Relaxed crystal structures

Hf5Si4 (P41212), relaxed in SCAN:
{"group": "P4_12_12", "cell": {"a": 7.012, "c": 12.766}, "sites": [["Hf", "4a", 0.1741, 0.1741, 0], ["Hf", "8b", 0.0011, 0.8537, 0.1236], ["Hf", "8b", 0.0027, 0.6531, 0.7168], ["Si", "8b", 0.0477, 0.3029, 0.8138], ["Si", "8b", 0.1458, 0.7948, 0.9265]]}
